Relaxed surfaces of Mg4Ga4F24NOK2Ag (Pm)

Miller indices refer to the conventional cell with roughly a = 7.2 Å, b = 7.2 Å, c = 10.2 Å, beta = 90.2°. A slab's termination, or an adsorbate's site, needn't be the most stable one. Unless it was free, the lattice is the bulk crystal's, which may come from another functional.

A (101) slab (2 Ag, 48 F, 8 Ga, 4 K, 8 Mg, 2 N and 2 O atoms), relaxed in r2SCAN with the first 29 atoms held:
74
Lattice="7.211 0 0 0 12.5104 0 0 0 27.3389" pbc="T T F"
Mg 1.792 2 11.802
Mg 5.419 2 11.802
Ga 3.606 5.095 11.814
Mg 1.823 8.22 11.772
Mg 5.388 8.22 11.772
Ga 0 11.37 11.799
F 2.252 3.882 12.204
F 4.959 3.882 12.204
F 1.302 10.073 12.221
F 5.909 10.073 12.221
N 0 5.434 12.329
F 0 7.542 12.291
F 3.606 1.42 12.357
K 3.606 11.303 12.514
O 0 5.167 13.374
F 3.606 5.695 13.646
F 1.368 1.758 13.74
F 5.843 1.758 13.74
F 2.284 8.057 13.68
F 4.927 8.057 13.68
F 0 11.912 13.659
Ga 0 0.988 14.756
Ag 3.606 1.345 14.828
Ga 3.606 7.251 14.757
K 0 8.387 15.106
F 1.353 0.211 15.791
F 5.858 0.211 15.791
F 2.239 6.543 15.803
F 4.972 6.543 15.803
F 2.27 3.373 7.713
F 4.941 3.373 7.713
F 1.405 9.692 7.786
F 5.806 9.692 7.786
K 0 2.605 8.581
Ag 3.606 9.192 8.7
Ga 3.606 3.11 8.881
Ga 0 9.373 8.887
F 2.341 2.158 9.925
F 4.87 2.158 9.925
F 3.606 4.644 9.948
F 1.271 8.432 9.909
F 5.94 8.432 9.909
F 0 10.92 9.941
F 3.606 8.89 11.276
F 0 2.534 11.374
F 1.384 0.067 11.513
F 5.827 0.067 11.513
F 2.25 6.346 11.486
F 4.961 6.346 11.486
F 0 2.452 16.021
F 3.606 8.779 15.96
F 2.164 10.477 17.351
F 5.047 10.477 17.351
F 3.606 0.397 17.52
F 1.408 4.222 17.463
F 5.803 4.222 17.463
Mg 1.854 6.125 17.636
Mg 5.357 6.125 17.636
Mg 1.762 12.353 17.615
Mg 5.449 12.353 17.615
F 0 6.648 17.656
Ga 0 3 17.902
Ga 3.606 9.266 17.854
F 1.344 1.64 18.215
F 5.867 1.64 18.215
F 2.241 7.989 18.181
F 4.97 7.989 18.181
F 3.606 5.594 18.268
N 0 9.597 18.253
F 0 11.72 18.257
K 3.606 3.023 18.651
O 0 9.342 19.3
F 3.606 10.037 19.483
F 0 3.553 19.611

A (101) slab (2 Ag, 48 F, 8 Ga, 4 K, 8 Mg, 2 N and 2 O atoms), relaxed in r2SCAN with the first 27 atoms held:
74
Lattice="7.211 0 0 0 12.5104 0 0 0 27.5449" pbc="T T F"
F 3.606 0.672 12.612
F 1.373 4.35 12.826
F 5.838 4.35 12.826
F 0 6.902 12.77
F 2.247 10.612 12.786
F 4.964 10.612 12.786
Ga 0 3.13 13.15
Mg 1.823 12.491 13.123
Mg 5.388 12.491 13.123
Mg 1.792 6.271 13.153
Mg 5.419 6.271 13.153
Ga 3.606 9.365 13.165
F 1.302 1.833 13.572
F 5.909 1.833 13.572
F 2.252 8.153 13.555
F 4.959 8.153 13.555
F 0 11.812 13.643
F 3.606 5.69 13.708
N 0 9.704 13.68
K 3.606 3.063 13.865
O 0 9.437 14.725
F 0 3.672 15.01
F 3.606 9.966 14.998
F 2.284 12.327 15.031
F 4.927 12.327 15.031
F 1.368 6.029 15.091
F 5.843 6.029 15.091
N 0 3.74 8.744
F 0 12.205 8.97
F 3.606 5.268 9.249
F 2.227 7.778 9.173
F 4.984 7.778 9.173
F 1.338 2.214 9.29
F 5.873 2.214 9.29
K 0 9.147 9.279
Ag 3.606 3.061 9.479
O 0 4.498 9.523
Ga 0 1.038 10.145
Ga 3.606 7.005 10.086
F 1.296 0.327 11.298
F 5.915 0.327 11.298
F 2.326 6.36 11.343
F 4.885 6.36 11.343
F 0 2.631 11.39
F 3.606 8.75 11.427
Ag 3.606 7.228 15.434
K 0 0.954 15.781
Ga 0 5.247 16.03
Ga 3.606 11.523 16.021
F 3.606 0.689 17.173
F 0 6.98 17.183
F 2.281 10.836 17.202
F 4.93 10.836 17.202
F 1.305 4.583 17.25
F 5.906 4.583 17.25
Ga 0 7.349 18.944
Ga 3.606 1.085 18.957
F 2.319 2.403 19.047
F 4.892 2.403 19.047
Mg 1.847 10.614 19.039
Mg 5.364 10.614 19.039
Mg 1.733 4.253 19.075
Mg 5.478 4.253 19.075
F 1.314 8.651 19.134
F 5.897 8.651 19.134
F 0 10.965 19.286
F 3.606 4.788 19.398
F 1.298 6.186 19.6
F 5.913 6.186 19.6
F 3.606 9.987 19.648
F 2.328 12.424 19.59
F 4.884 12.424 19.59
F 0 3.83 19.751
K 3.606 7.404 19.791

A (100) slab (2 Ag, 48 F, 8 Ga, 4 K, 8 Mg, 2 N and 2 O atoms), relaxed in r2SCAN with the first 27 atoms held:
74
Lattice="7.211 0 0 0 10.1346 0 0 0 28.7373" pbc="T T F"
Ga 0 2.523 11.836
Ga 3.606 7.576 11.834
Ag 3.606 2.772 12.103
F 1.353 1.289 12.224
F 5.858 1.289 12.224
F 2.247 8.81 12.252
F 4.964 8.81 12.252
N 0 7.551 12.451
O 0 6.726 13.145
Mg 1.823 0.007 13.62
Mg 5.388 0.007 13.62
F 3.606 0.867 13.608
F 0 9.287 13.648
F 0 3.144 13.66
F 3.606 6.997 13.674
F 1.302 1.251 15.063
F 5.909 1.251 15.063
F 2.284 8.898 15.077
F 4.927 8.898 15.077
Ga 0 2.552 15.476
Ga 3.606 7.615 15.483
F 1.373 3.733 15.922
F 5.838 3.733 15.922
F 2.239 6.431 15.921
F 4.972 6.431 15.921
K 3.606 2.081 16.018
K 0 8.335 16.428
F 2.328 8.558 7.445
F 4.883 8.558 7.445
K 0 9.275 7.435
F 1.28 1.488 7.5
F 5.931 1.488 7.5
K 3.606 2.48 8
Ga 0 2.496 8.315
Ga 3.606 7.608 8.289
F 1.307 3.776 8.595
F 5.905 3.776 8.595
F 2.345 6.272 8.586
F 4.866 6.272 8.586
F 0 1.796 10.037
Mg 1.789 5.097 10.024
Mg 5.422 5.097 10.024
F 3.606 8.284 10.04
F 3.606 4.203 10.134
F 0 5.749 10.192
F 1.372 3.716 11.452
F 5.839 3.716 11.452
F 2.28 6.337 11.478
F 4.932 6.337 11.478
Mg 1.83 5.094 17.26
Mg 5.381 5.094 17.26
F 3.606 8.231 17.301
F 0 1.967 17.372
F 3.606 4.3 17.382
F 0 5.825 17.447
F 1.361 3.871 18.767
F 5.85 3.871 18.767
F 2.281 6.351 18.754
F 4.93 6.351 18.754
Ga 3.606 7.654 19.119
Ga 0 2.614 19.176
F 2.111 8.874 19.27
F 5.1 8.874 19.27
Ag 3.606 2.964 19.389
F 1.527 1.434 19.457
F 5.684 1.434 19.457
N 0 6.593 19.46
O 0 5.803 20.199
Mg 1.813 10.114 20.632
Mg 5.398 10.114 20.632
F 0 2.962 20.941
F 3.606 7.56 20.929
F 3.606 0.416 21.188
F 0 9.82 21.209

A (001) slab (2 Ag, 48 F, 8 Ga, 4 K, 8 Mg, 2 N and 2 O atoms), relaxed in r2SCAN with the first 43 atoms held:
74
Lattice="7.211 0 0 0 7.2835 0 0 0 35.8289" pbc="T T F"
F 3.606 3.779 12.381
F 1.373 2.278 12.949
F 5.838 2.278 12.949
F 1.368 5.097 12.918
F 5.843 5.097 12.918
F 0 0.013 13.526
Ag 3.606 5.737 13.89
Ga 0 1.826 14.127
Ga 0 5.469 14.137
K 3.606 2.365 14.601
F 0 3.65 14.779
F 1.302 1.407 15.426
F 5.909 1.407 15.426
F 1.353 5.851 15.374
F 5.858 5.851 15.374
F 3.606 7.232 15.803
Mg 1.823 7.24 16.663
Mg 5.388 7.24 16.663
F 0 7.264 17.517
F 2.284 1.407 17.914
F 4.927 1.407 17.914
F 2.247 5.866 17.988
F 4.964 5.866 17.988
K 0 2.755 18.483
F 3.606 3.634 18.547
Ga 3.606 1.807 19.199
Ga 3.606 5.442 19.219
N 0 6.058 19.247
F 3.606 7.278 19.808
O 0 6.748 20.076
F 2.239 2.238 20.386
F 4.972 2.238 20.386
F 2.252 5.047 20.431
F 4.959 5.047 20.431
F 0 3.678 20.984
Mg 1.792 3.618 21.719
Mg 5.419 3.618 21.719
F 3.606 3.727 22.515
F 1.373 2.227 23.084
F 5.838 2.227 23.084
F 1.368 5.046 23.052
F 5.843 5.046 23.052
F 0 7.245 23.661
F 2.537 5.607 7.58
F 2.404 1.638 7.771
F 5.389 5.852 8.048
K 0.768 3.732 8.107
F 3.984 3.541 8.435
Ga 3.741 5.431 8.895
Ga 3.481 1.854 9.178
F 3.736 0.02 9.456
N 6.665 6.093 9.641
O 6.634 7.103 10.04
F 2.341 4.948 10.102
F 4.92 2.152 10.298
F 2.165 2.227 10.369
F 4.904 5.128 10.394
F 7.2 3.761 10.85
Mg 5.419 3.625 11.588
Mg 1.783 3.704 11.594
Ag 3.605 5.879 23.601
Ga 0 1.792 24.283
Ga 0 5.415 24.301
K 3.605 2.541 24.743
F 0 3.608 24.884
F 3.606 0.023 25.278
F 1.394 5.728 25.526
F 5.817 5.727 25.525
F 1.347 1.456 25.577
F 5.864 1.456 25.577
Mg 1.892 7.212 26.639
Mg 5.316 7.212 26.637
F 7.21 7.187 27.354
F 3.604 7.241 27.671

A (011) slab (2 Ag, 48 F, 8 Ga, 4 K, 8 Mg, 2 N and 2 O atoms), relaxed in r2SCAN with the first 27 atoms held:
74
Lattice="7.2835 0 0 -0.0516 12.4381 0 0 0 27.3233" pbc="T T F"
F 3.727 11.033 11.524
K 2.755 5.658 12.124
Ag 5.685 12.263 12.399
Mg 3.618 9.334 12.54
Mg 7.24 3.118 12.554
N 6.058 6.28 12.567
K 2.365 0.404 12.811
O 6.748 6.955 13.047
F 7.232 1.384 13.508
F 3.678 7.695 13.574
F 1.407 3.87 13.655
F 5.866 3.952 13.668
F 2.227 10.202 13.672
F 5.046 10.174 13.658
F 3.634 3.62 15.099
F 2.238 5.91 15.051
F 5.047 5.939 15.088
F -0.039 9.876 15.126
F 5.8 12.166 15.094
F 1.355 12.179 15.166
Mg 7.24 1.051 15.459
Ga 1.807 4.151 15.477
Ga 5.442 4.167 15.489
Mg 3.618 7.256 15.46
Ga 1.774 10.366 15.474
Ga 5.417 10.374 15.48
F 1.407 2.338 15.808
F 2.367 1.652 7.9
F 1.208 7.784 7.9
F 2.2 10.125 9.117
F 7.156 1.641 9.249
F 1.34 3.924 9.186
F 5.869 3.902 9.193
F 3.69 7.843 9.194
F 4.951 10.135 9.171
F 5.97 6.68 9.437
F 4.871 0.458 9.491
Ga 1.785 2.118 9.497
Ga 1.764 8.337 9.486
Mg 0.024 5.262 9.562
Mg 3.478 11.439 9.623
Ga 5.424 2.202 9.705
Ga 5.403 8.432 9.671
F 7.181 8.924 9.935
F 3.658 2.727 10.005
F 2.222 0.366 10.177
F 1.351 6.552 10.163
F 1.344 2.47 11.333
F 2.271 8.625 11.29
F 5.785 2.174 11.52
F 7.129 4.846 11.519
F 5.059 8.427 11.473
F 0.013 4.727 15.739
F 3.569 10.965 15.748
F 5.828 2.371 15.843
F 2.172 8.572 15.787
F 5.028 8.604 15.873
K 3.451 1.09 17.12
F 2.105 4.464 17.29
F 5.277 4.553 17.276
F 3.495 6.682 17.349
K 0.747 7.05 17.338
F 1.443 10.586 17.313
F 5.542 10.786 17.279
F 0.023 0.415 17.381
Mg 7.12 10.968 18.303
Mg 3.729 4.796 18.375
F 3.794 2.956 18.82
F 6.876 9.076 18.766
Ag 5.12 7.754 18.892
N 6.169 1.242 19.054
O 6.762 2.048 19.491
F 4.23 5.958 19.763
F 6.72 12.037 19.826

A (100) slab (4 Ag, 96 F, 16 Ga, 8 K, 16 Mg, 4 N and 4 O atoms), relaxed in r2SCAN with the first 54 atoms held:
148
Lattice="10.1346 0 0 0 14.4221 0 0 0 28.7373" pbc="T T F"
Ga 2.523 0 11.836
Ga 7.576 3.606 11.834
Ga 2.523 7.211 11.836
Ga 7.576 10.817 11.834
Ag 2.772 3.606 12.103
Ag 2.772 10.817 12.103
F 1.289 1.353 12.224
F 1.289 5.858 12.224
F 1.289 8.564 12.224
F 1.289 13.069 12.224
F 8.81 2.247 12.252
F 8.81 4.964 12.252
F 8.81 9.458 12.252
F 8.81 12.175 12.252
N 7.551 0 12.451
N 7.551 7.211 12.451
O 6.726 0 13.145
O 6.726 7.211 13.145
F 9.287 0 13.648
Mg 0.007 1.823 13.62
F 0.867 3.606 13.608
Mg 0.007 5.388 13.62
F 9.287 7.211 13.648
Mg 0.007 9.034 13.62
F 0.867 10.817 13.608
Mg 0.007 12.599 13.62
F 3.144 0 13.66
F 6.997 3.606 13.674
F 3.144 7.211 13.66
F 6.997 10.817 13.674
F 1.251 1.302 15.063
F 8.898 2.284 15.077
F 8.898 4.927 15.077
F 1.251 5.909 15.063
F 1.251 8.513 15.063
F 8.898 9.495 15.077
F 8.898 12.138 15.077
F 1.251 13.12 15.063
Ga 2.552 0 15.476
Ga 7.615 3.606 15.483
Ga 2.552 7.211 15.476
Ga 7.615 10.817 15.483
F 3.733 1.373 15.922
F 6.431 2.239 15.921
F 6.431 4.972 15.921
F 3.733 5.838 15.922
F 3.733 8.584 15.922
F 6.431 9.45 15.921
F 6.431 12.184 15.921
F 3.733 13.049 15.922
K 2.081 3.606 16.018
K 2.081 10.817 16.018
K 8.335 0 16.428
K 8.335 7.211 16.428
F 1.663 0.767 7.053
F 1.662 7.978 7.054
F 8.586 4.324 7.232
F 8.586 11.535 7.232
K 0.937 3.194 7.498
K 0.937 10.405 7.499
F 8.794 1.905 8.145
F 8.794 9.115 8.145
F 1.125 5.668 8.152
F 1.124 12.88 8.152
F 6.194 2.211 8.448
Ga 7.633 3.311 8.38
Ga 2.402 6.982 8.351
F 6.193 9.422 8.448
Ga 7.633 10.522 8.381
Ga 2.402 14.194 8.351
F 3.769 5.776 8.489
F 3.769 12.987 8.489
K 8.599 6.605 8.616
K 8.598 13.817 8.615
F 3.595 1.181 8.709
F 6.469 4.771 8.669
F 3.595 8.392 8.709
F 6.469 11.983 8.669
Mg 5.002 1.718 9.966
Mg 5.07 5.348 9.955
F 5.793 7.149 10.039
Mg 5.002 8.929 9.966
Mg 5.07 12.559 9.956
F 5.793 14.36 10.039
F 1.742 0.069 10.086
F 8.367 3.693 10.064
F 1.742 7.28 10.086
F 8.367 10.904 10.064
F 4.259 3.556 10.222
F 4.259 10.767 10.223
F 6.422 2.251 11.314
F 6.422 9.462 11.314
F 3.709 5.847 11.387
F 3.709 13.058 11.387
F 3.778 1.338 11.522
F 6.345 4.935 11.464
F 3.778 8.549 11.522
F 6.345 12.146 11.464
Mg 5.078 1.96 17.305
F 8.24 3.364 17.281
Mg 5.092 5.531 17.324
F 1.96 7.003 17.293
Mg 5.078 9.171 17.305
F 8.24 10.575 17.281
Mg 5.092 12.742 17.324
F 1.96 14.214 17.293
F 5.823 0.151 17.489
F 4.29 3.752 17.488
F 5.823 7.362 17.489
F 4.29 10.963 17.488
F 1.07 1.566 18.715
F 6.499 5.116 18.686
F 9.192 5.124 18.69
F 1.07 8.777 18.715
F 6.499 12.327 18.686
F 9.192 12.335 18.69
F 3.73 1.553 18.754
F 3.73 8.764 18.754
F 6.335 2.543 18.888
F 3.875 6.159 18.929
F 6.335 9.753 18.888
F 3.875 13.37 18.929
Ga 7.792 3.824 19.047
Ga 7.792 11.035 19.047
Ga 2.448 0.215 19.062
Ga 2.448 7.426 19.062
N 6.95 0.413 19.409
Ag 2.773 3.794 19.405
N 6.95 7.624 19.409
Ag 2.773 11.005 19.405
F 8.722 2.308 19.702
F 1.483 5.89 19.66
F 8.722 9.519 19.702
F 1.483 13.101 19.66
O 6.321 0.218 20.27
O 6.321 7.429 20.27
Mg 0.281 1.717 20.459
Mg 9.906 5.356 20.45
Mg 0.281 8.928 20.459
Mg 9.906 12.568 20.45
F 2.142 0.922 20.797
F 0.684 3.612 20.837
F 8.087 4.552 20.79
F 2.142 8.133 20.797
F 0.684 10.823 20.837
F 8.087 11.763 20.79
F 9.628 7.208 20.945
F 9.629 14.419 20.945
